Relaxed structures from a DFT study of EtNH2 adsorbed on bare Mo(110)

They can include metastable forms and reference structures, such as a clean host or a free molecule. Learned potentials proposed many of the starting structures, and made any amorphous part.

A slab (C2H7Mo64N), relaxed in r2SCAN+rVV10 with the first 32 atoms held:
74
Lattice="10.8912 0 0 -3.6304 10.2683 0 0 0 28" pbc="T T F"
Mo 0.908 1.284 5
Mo 3.63 1.284 5
Mo 6.353 1.284 5
Mo 9.076 1.284 5
Mo 0 3.851 5
Mo 2.723 3.851 5
Mo 5.446 3.851 5
Mo 8.168 3.851 5
Mo -0.908 6.418 5
Mo 1.815 6.418 5
Mo 4.538 6.418 5
Mo 7.261 6.418 5
Mo -1.815 8.985 5
Mo 0.908 8.985 5
Mo 3.63 8.985 5
Mo 6.353 8.985 5
Mo 0 0 7.223
Mo 2.723 0 7.223
Mo 5.446 0 7.223
Mo 8.168 0 7.223
Mo -0.908 2.567 7.223
Mo 1.815 2.567 7.223
Mo 4.538 2.567 7.223
Mo 7.261 2.567 7.223
Mo -1.815 5.134 7.223
Mo 0.908 5.134 7.223
Mo 3.63 5.134 7.223
Mo 6.353 5.134 7.223
Mo -2.723 7.701 7.223
Mo 0 7.701 7.223
Mo 2.723 7.701 7.223
Mo 5.446 7.701 7.223
Mo 6.354 1.284 9.45
Mo 2.721 3.85 9.446
Mo 8.169 3.849 9.449
Mo 4.538 6.42 9.447
Mo 0.907 8.983 9.45
Mo 0.909 1.286 9.457
Mo 3.632 1.28 9.454
Mo 9.076 1.283 9.455
Mo -0.004 3.85 9.451
Mo 5.428 3.861 9.462
Mo -0.908 6.419 9.45
Mo 1.831 6.407 9.459
Mo 7.264 6.418 9.454
Mo -1.814 8.986 9.457
Mo 3.63 8.987 9.452
Mo 6.352 8.983 9.456
Mo 8.166 0.002 11.59
Mo 1.8 2.554 11.574
Mo 4.542 2.553 11.57
Mo 7.264 2.566 11.589
Mo 9.977 2.569 11.59
Mo -1.814 5.133 11.59
Mo 0.9 5.126 11.57
Mo 6.37 5.143 11.562
Mo -2.72 7.702 11.593
Mo 0.002 7.698 11.59
Mo 2.727 7.71 11.571
Mo 5.455 7.713 11.582
Mo -0.907 10.262 11.589
Mo 1.816 10.265 11.588
Mo 7.261 10.265 11.593
Mo 3.617 5.133 11.721
N 3.706 5.071 14.005
H 4.577 5.54 14.247
H 4.367 3.118 14.333
H 2.962 5.699 14.306
H 2.633 3.358 14.511
C 3.607 3.793 14.747
C 3.797 3.961 16.243
H 4.782 4.376 16.469
H 3.717 2.995 16.743
H 3.039 4.624 16.665

A slab (C2H7Mo64N), relaxed in r2SCAN+rVV10 with the first 32 atoms held:
74
Lattice="10.8912 0 0 -3.6304 10.2683 0 0 0 28" pbc="T T F"
Mo 0.908 1.284 5
Mo 3.63 1.284 5
Mo 6.353 1.284 5
Mo 9.076 1.284 5
Mo 0 3.851 5
Mo 2.723 3.851 5
Mo 5.446 3.851 5
Mo 8.168 3.851 5
Mo -0.908 6.418 5
Mo 1.815 6.418 5
Mo 4.538 6.418 5
Mo 7.261 6.418 5
Mo -1.815 8.985 5
Mo 0.908 8.985 5
Mo 3.63 8.985 5
Mo 6.353 8.985 5
Mo 0 0 7.223
Mo 2.723 0 7.223
Mo 5.446 0 7.223
Mo 8.168 0 7.223
Mo -0.908 2.567 7.223
Mo 1.815 2.567 7.223
Mo 4.538 2.567 7.223
Mo 7.261 2.567 7.223
Mo -1.815 5.134 7.223
Mo 0.908 5.134 7.223
Mo 3.63 5.134 7.223
Mo 6.353 5.134 7.223
Mo -2.723 7.701 7.223
Mo 0 7.701 7.223
Mo 2.723 7.701 7.223
Mo 5.446 7.701 7.223
Mo 3.632 1.284 9.449
Mo 0 3.849 9.448
Mo 5.445 3.849 9.447
Mo 1.815 6.419 9.448
Mo 7.261 6.419 9.449
Mo -1.815 8.984 9.45
Mo 0.909 1.28 9.454
Mo 6.353 1.284 9.455
Mo 9.079 1.286 9.457
Mo 2.707 3.862 9.46
Mo 8.165 3.851 9.451
Mo -0.892 6.406 9.46
Mo 4.541 6.418 9.454
Mo 0.907 8.987 9.453
Mo 3.63 8.984 9.457
Mo 6.354 8.985 9.456
Mo 5.444 0.003 11.591
Mo 1.821 2.557 11.569
Mo 4.542 2.566 11.589
Mo 7.251 2.569 11.585
Mo 9.976 2.556 11.58
Mo 3.647 5.144 11.561
Mo 6.354 5.134 11.589
Mo 9.067 5.132 11.567
Mo -2.721 7.7 11.59
Mo 0.006 7.711 11.572
Mo 2.732 7.713 11.582
Mo 5.449 7.702 11.593
Mo -3.628 10.26 11.589
Mo -0.907 10.266 11.588
Mo 4.537 10.265 11.592
Mo 0.895 5.128 11.721
N 1.01 5.103 14.021
H -0.859 3.118 14.132
H 1.855 5.647 14.179
H 1.678 3.131 14.274
H 0.242 5.688 14.346
C 1.057 3.852 14.823
C -0.323 3.295 15.074
H -0.262 2.345 15.603
H -0.932 3.984 15.665
H 1.562 4.05 15.774

A slab (C2H7Mo64N), relaxed in r2SCAN+rVV10 with the first 32 atoms held:
74
Lattice="10.8912 0 0 -3.6304 10.2683 0 0 0 28" pbc="T T F"
Mo 0.908 1.284 5
Mo 3.63 1.284 5
Mo 6.353 1.284 5
Mo 9.076 1.284 5
Mo 0 3.851 5
Mo 2.723 3.851 5
Mo 5.446 3.851 5
Mo 8.168 3.851 5
Mo -0.908 6.418 5
Mo 1.815 6.418 5
Mo 4.538 6.418 5
Mo 7.261 6.418 5
Mo -1.815 8.985 5
Mo 0.908 8.985 5
Mo 3.63 8.985 5
Mo 6.353 8.985 5
Mo 0 0 7.223
Mo 2.723 0 7.223
Mo 5.446 0 7.223
Mo 8.168 0 7.223
Mo -0.908 2.567 7.223
Mo 1.815 2.567 7.223
Mo 4.538 2.567 7.223
Mo 7.261 2.567 7.223
Mo -1.815 5.134 7.223
Mo 0.908 5.134 7.223
Mo 3.63 5.134 7.223
Mo 6.353 5.134 7.223
Mo -2.723 7.701 7.223
Mo 0 7.701 7.223
Mo 2.723 7.701 7.223
Mo 5.446 7.701 7.223
Mo -0.003 3.848 9.45
Mo 2.722 3.85 9.447
Mo 8.167 3.85 9.449
Mo -0.907 6.419 9.45
Mo 4.539 6.419 9.448
Mo 0.909 1.285 9.456
Mo 3.633 1.282 9.456
Mo 6.354 1.283 9.45
Mo 9.077 1.283 9.453
Mo 5.43 3.863 9.462
Mo 1.831 6.406 9.458
Mo 7.263 6.417 9.456
Mo -1.816 8.983 9.458
Mo 0.906 8.984 9.451
Mo 3.629 8.989 9.45
Mo 6.351 8.983 9.456
Mo 0 0.001 11.592
Mo 8.166 0.003 11.592
Mo 1.802 2.555 11.58
Mo 4.531 2.554 11.571
Mo 7.266 2.558 11.578
Mo 9.981 2.568 11.591
Mo -1.809 5.134 11.582
Mo 0.895 5.127 11.563
Mo 6.357 5.142 11.581
Mo -2.716 7.703 11.59
Mo 0 7.701 11.591
Mo 2.726 7.711 11.566
Mo 5.449 7.721 11.576
Mo -0.906 10.264 11.594
Mo 1.815 10.267 11.59
Mo 3.635 5.13 11.723
H 6.366 4.904 14.035
N 3.572 5.103 14.027
H 2.608 4.815 14.178
H 3.629 6.074 14.328
H 4.519 3.277 14.422
C 4.465 4.273 14.877
C 5.84 4.881 15.001
H 5.799 5.904 15.381
H 6.46 4.285 15.672
H 4.015 4.16 15.869

A slab (C2H7Mo64N), relaxed in r2SCAN+rVV10 with the first 32 atoms held:
74
Lattice="10.8912 0 0 -3.6304 10.2683 0 0 0 28" pbc="T T F"
Mo 0.908 1.284 5
Mo 3.63 1.284 5
Mo 6.353 1.284 5
Mo 9.076 1.284 5
Mo 0 3.851 5
Mo 2.723 3.851 5
Mo 5.446 3.851 5
Mo 8.168 3.851 5
Mo -0.908 6.418 5
Mo 1.815 6.418 5
Mo 4.538 6.418 5
Mo 7.261 6.418 5
Mo -1.815 8.985 5
Mo 0.908 8.985 5
Mo 3.63 8.985 5
Mo 6.353 8.985 5
Mo 0 0 7.223
Mo 2.723 0 7.223
Mo 5.446 0 7.223
Mo 8.168 0 7.223
Mo -0.908 2.567 7.223
Mo 1.815 2.567 7.223
Mo 4.538 2.567 7.223
Mo 7.261 2.567 7.223
Mo -1.815 5.134 7.223
Mo 0.908 5.134 7.223
Mo 3.63 5.134 7.223
Mo 6.353 5.134 7.223
Mo -2.723 7.701 7.223
Mo 0 7.701 7.223
Mo 2.723 7.701 7.223
Mo 5.446 7.701 7.223
Mo 6.355 1.283 9.449
Mo 2.722 3.849 9.448
Mo 8.167 3.85 9.449
Mo -0.907 6.419 9.448
Mo 4.539 6.418 9.447
Mo 0.906 8.984 9.45
Mo 0.909 1.285 9.456
Mo 3.633 1.282 9.456
Mo 9.077 1.283 9.454
Mo -0.002 3.849 9.451
Mo 5.43 3.864 9.464
Mo 1.832 6.406 9.459
Mo 7.263 6.417 9.455
Mo -1.817 8.983 9.458
Mo 3.629 8.988 9.45
Mo 6.351 8.983 9.455
Mo 0.001 0.003 11.593
Mo 8.166 0.004 11.591
Mo 4.533 2.549 11.566
Mo 1.806 2.554 11.582
Mo 7.264 2.56 11.582
Mo 9.982 2.566 11.591
Mo -1.81 5.135 11.582
Mo 0.894 5.126 11.563
Mo 6.362 5.137 11.584
Mo -2.715 7.703 11.588
Mo 0.003 7.7 11.591
Mo 2.725 7.712 11.567
Mo 5.453 7.725 11.571
Mo -0.907 10.264 11.594
Mo 1.816 10.267 11.59
Mo 3.633 5.139 11.724
N 3.541 5.128 14.027
H 6.337 5.384 14.023
H 2.58 5.437 14.165
H 3.552 4.147 14.3
H 4.468 6.928 14.541
C 4.433 5.905 14.926
C 5.817 5.306 14.989
H 5.793 4.25 15.267
H 6.432 5.844 15.712
H 3.994 5.937 15.928

A slab (C2H7Mo64N), relaxed in rev-vdW-DF2 with the first 32 atoms held:
74
Lattice="10.9054 0 0 -3.6351 10.2817 0 0 0 28.0364" pbc="T T F"
Mo 0.909 1.286 5.007
Mo 3.635 1.286 5.007
Mo 6.361 1.286 5.007
Mo 9.088 1.286 5.007
Mo 0 3.856 5.007
Mo 2.727 3.856 5.007
Mo 5.453 3.856 5.007
Mo 8.179 3.856 5.007
Mo -0.909 6.426 5.007
Mo 1.817 6.426 5.007
Mo 4.544 6.426 5.007
Mo 7.27 6.426 5.007
Mo -1.817 8.997 5.007
Mo 0.909 8.997 5.007
Mo 3.635 8.997 5.007
Mo 6.361 8.997 5.007
Mo 0 0 7.232
Mo 2.727 0 7.232
Mo 5.453 0 7.232
Mo 8.179 0 7.232
Mo -0.909 2.57 7.232
Mo 1.817 2.57 7.232
Mo 4.544 2.57 7.232
Mo 7.27 2.57 7.232
Mo -1.817 5.141 7.232
Mo 0.909 5.141 7.232
Mo 3.635 5.141 7.232
Mo 6.361 5.141 7.232
Mo -2.727 7.711 7.232
Mo 0 7.711 7.232
Mo 2.727 7.711 7.232
Mo 5.453 7.711 7.232
Mo 0.911 1.288 9.466
Mo 3.636 1.28 9.463
Mo 6.362 1.286 9.461
Mo 9.088 1.284 9.465
Mo -0.004 3.855 9.462
Mo 2.725 3.855 9.457
Mo 5.436 3.867 9.472
Mo 8.179 3.854 9.46
Mo -0.908 6.428 9.46
Mo 1.834 6.414 9.47
Mo 4.544 6.427 9.458
Mo 7.274 6.427 9.464
Mo -1.817 8.997 9.466
Mo 0.908 8.995 9.46
Mo 3.635 9 9.463
Mo 6.36 8.994 9.465
Mo 8.178 0.002 11.603
Mo 1.804 2.557 11.589
Mo 4.545 2.559 11.581
Mo 7.274 2.57 11.601
Mo 9.991 2.572 11.603
Mo -1.816 5.141 11.603
Mo 0.902 5.132 11.582
Mo 6.376 5.151 11.577
Mo -2.723 7.711 11.605
Mo 0.002 7.709 11.602
Mo 2.732 7.722 11.582
Mo 5.462 7.722 11.596
Mo -0.908 10.276 11.602
Mo 1.818 10.28 11.601
Mo 7.27 10.279 11.605
Mo 3.626 5.138 11.731
N 3.686 5.131 14.023
H 4.555 5.629 14.259
H 2.92 5.758 14.302
H 4.396 3.198 14.411
H 2.641 3.397 14.554
C 3.607 3.867 14.799
C 3.763 4.076 16.298
H 4.738 4.527 16.536
H 2.972 4.732 16.693
H 3.698 3.113 16.824

A slab (C2H7Mo64N), relaxed in vdW-DF2 with the first 32 atoms held:
74
Lattice="11.1831 0 0 -3.7277 10.5435 0 0 0 28.7504" pbc="T T F"
Mo 0.932 1.318 5.134
Mo 3.727 1.318 5.134
Mo 6.523 1.318 5.134
Mo 9.319 1.318 5.134
Mo 0 3.954 5.134
Mo 2.796 3.954 5.134
Mo 5.592 3.954 5.134
Mo 8.387 3.954 5.134
Mo -0.932 6.59 5.134
Mo 1.864 6.59 5.134
Mo 4.66 6.59 5.134
Mo 7.456 6.59 5.134
Mo -1.864 9.226 5.134
Mo 0.932 9.226 5.134
Mo 3.727 9.226 5.134
Mo 6.523 9.226 5.134
Mo 0 0 7.417
Mo 2.796 0 7.417
Mo 5.592 0 7.417
Mo 8.387 0 7.417
Mo -0.932 2.636 7.417
Mo 1.864 2.636 7.417
Mo 4.66 2.636 7.417
Mo 7.456 2.636 7.417
Mo -1.864 5.272 7.417
Mo 0.932 5.272 7.417
Mo 3.727 5.272 7.417
Mo 6.523 5.272 7.417
Mo -2.796 7.907 7.417
Mo 0 7.907 7.417
Mo 2.796 7.907 7.417
Mo 5.592 7.907 7.417
Mo 0.934 1.321 9.71
Mo 3.729 1.313 9.707
Mo 6.525 1.319 9.705
Mo 9.32 1.318 9.71
Mo -0.005 3.953 9.707
Mo 2.796 3.954 9.702
Mo 5.571 3.967 9.717
Mo 8.387 3.952 9.705
Mo -0.932 6.592 9.705
Mo 1.883 6.576 9.717
Mo 4.659 6.588 9.706
Mo 7.46 6.59 9.709
Mo -1.864 9.226 9.711
Mo 0.931 9.225 9.704
Mo 3.727 9.23 9.707
Mo 6.522 9.223 9.71
Mo 5.592 0 11.9
Mo 8.387 0.004 11.9
Mo 1.85 2.621 11.887
Mo 4.657 2.627 11.877
Mo 7.457 2.635 11.899
Mo 10.246 2.637 11.9
Mo -1.864 5.272 11.901
Mo 0.923 5.263 11.876
Mo 6.537 5.283 11.877
Mo -2.791 7.908 11.901
Mo 0.001 7.906 11.899
Mo 2.8 7.925 11.874
Mo 5.603 7.921 11.893
Mo -0.929 10.539 11.898
Mo 7.454 10.542 11.903
Mo 3.726 5.265 12.047
N 3.729 5.357 14.432
H 4.611 5.815 14.67
H 2.998 6.033 14.665
H 4.338 3.426 15.002
H 2.598 3.688 15.028
C 3.558 4.133 15.294
C 3.629 4.441 16.795
H 4.595 4.877 17.063
H 2.842 5.14 17.091
H 3.501 3.523 17.373
